Relaxed surfaces of Te4LaBi2I (R3m)

Miller indices refer to the conventional cell with roughly a = 4.5 Å, c = 51.9 Å. A slab's termination, or an adsorbate's site, needn't be the most stable one. Unless it was free, the lattice is the bulk crystal's, which may come from another functional.

A (0001) slab (2 Bi, 1 I, 1 La and 4 Te atoms), relaxed in r2SCAN+rVV10 with the first 2 atoms held:
8
Lattice="4.4532 0 0 -2.2266 3.8566 0 0 0 30.0581" pbc="T T F"
Te 0 0 14.65
La 2.227 1.286 16.383
I 0 0 7.762
Bi 2.227 1.286 9.799
Te 0 2.571 11.458
Te 0 2.571 18.515
Bi 0 0 20.576
Te 2.227 1.286 22.223

A (11-20) slab (10 Bi, 5 I, 5 La and 20 Te atoms), relaxed in r2SCAN+rVV10:
40
Lattice="7.7132 0 0 2.5711 17.5101 0 0 0 24.5464" pbc="T T F"
Te 7.807 0.697 7.204
La 5.103 1.889 7.693
Te 2.718 3.972 7.835
I 2.543 10.771 7.884
Te 5.098 14.412 7.944
Te 5.175 7.575 7.952
Bi 7.508 5.967 8.142
Bi 7.486 12.849 8.143
La 1.327 1.768 9.818
Te 4.022 0.091 9.886
Te 6.442 3.839 9.968
Bi 3.813 5.869 9.968
I 6.511 10.782 9.999
Bi 3.756 12.762 9.984
Te 1.324 7.624 10.077
Te 9.017 14.542 10.075
Te 0.122 0.147 12.273
La 5.153 1.703 12.273
Te 2.62 3.734 12.273
Bi 7.681 6.086 12.273
Te 5.244 7.658 12.273
I 2.547 10.671 12.273
Bi 7.669 12.959 12.273
Te 5.114 14.444 12.273
Te 1.324 7.624 14.469
I 6.511 10.782 14.547
Te 9.017 14.542 14.471
Te 6.442 3.839 14.579
Bi 3.813 5.869 14.579
Bi 3.756 12.762 14.562
Te 4.022 0.091 14.66
La 1.327 1.768 14.729
Bi 7.508 5.967 16.404
Bi 7.486 12.849 16.403
Te 5.175 7.575 16.594
Te 5.098 14.412 16.602
Te 2.718 3.972 16.711
I 2.543 10.771 16.663
La 5.103 1.889 16.854
Te 7.807 0.697 17.343

A (0001) slab (2 Bi, 1 I, 1 La and 4 Te atoms), relaxed in r2SCAN+rVV10 with the first 2 atoms held:
8
Lattice="4.4532 0 0 -2.2266 3.8566 0 0 0 30.0486" pbc="T T F"
Bi 0 0 13.759
Te 2.227 1.286 15.408
Te 0 0 7.866
La 2.227 1.286 9.561
Te 0 2.571 11.706
I 0 2.571 18.54
Bi 0 0 20.588
Te 2.227 1.286 22.235

A (0 1 -1 11) slab (8 Bi, 4 I, 4 La and 16 Te atoms), relaxed in r2SCAN+rVV10 with the first 12 atoms held:
32
Lattice="4.4532 0 0 2.2266 22.507 0 0 0 26.6929" pbc="T T F"
Te 4.453 15.057 11.232
Bi 2.227 17.499 11.552
Te 4.453 19.59 11.588
I 4.453 0.296 12.53
Bi 2.227 2.72 12.835
Te 4.453 4.812 12.872
Te 2.227 8.033 13.821
La 4.453 10.188 13.909
Te 2.227 12.634 14.232
Bi 4.453 15.076 14.552
Te 2.227 17.167 14.588
I 4.453 20.38 15.53
Te 2.227 13.219 7.64
La 4.453 15.386 8.026
Te 2.226 17.606 8.286
Bi 4.452 20.231 8.647
Te 2.225 22.127 8.704
I 2.227 2.63 9.73
Bi 4.453 5.28 9.912
Te 2.226 7.187 9.864
La 2.227 12.628 10.678
Te 4.453 10.507 10.806
Bi 4.454 0.597 15.76
Te 2.227 2.6 15.985
La 2.227 7.558 16.905
Te 4.453 5.543 17.246
Te 4.454 10.134 17.234
Bi 2.227 12.474 17.159
Te 4.454 14.616 17.487
Bi 4.455 20.393 18.447
I 2.226 18.066 18.648
Te 2.227 22.476 18.737

A (01-18) slab (8 Bi, 4 I, 4 La and 16 Te atoms), relaxed in r2SCAN+rVV10 with the first 16 atoms held:
32
Lattice="4.4532 0 0 0 20.3069 0 0 0 26.2071" pbc="T T F"
Te 2.227 19.759 11.145
Te 0 7.286 11.274
Bi 0 17.686 11.419
Bi 2.227 5.212 11.546
La 0 12.757 11.505
Te 2.227 15.224 11.463
I 0 2.77 11.603
Te 2.227 10.612 11.736
Te 0 17.806 14.471
Te 2.227 5.333 14.599
Bi 2.227 15.733 14.744
La 2.227 10.804 14.831
Te 0 13.271 14.789
I 2.227 0.817 14.928
Bi 0 3.259 14.872
Te 0 8.659 15.062
Te 0 1.477 7.888
Te 2.227 9.183 7.98
Bi 2.227 19.906 8.14
Te 0 17.231 8.211
Bi 0 7.291 8.283
La 2.227 14.965 8.277
I 2.227 4.657 8.439
Te 0 12.779 8.396
Bi 0 13.547 17.717
Te 2.227 15.708 17.721
Bi 2.227 1.239 17.861
Te 0 3.351 17.881
Te 2.227 11.25 18.13
La 0 8.637 18.205
I 0 19.263 18.378
Te 2.227 6.734 18.894
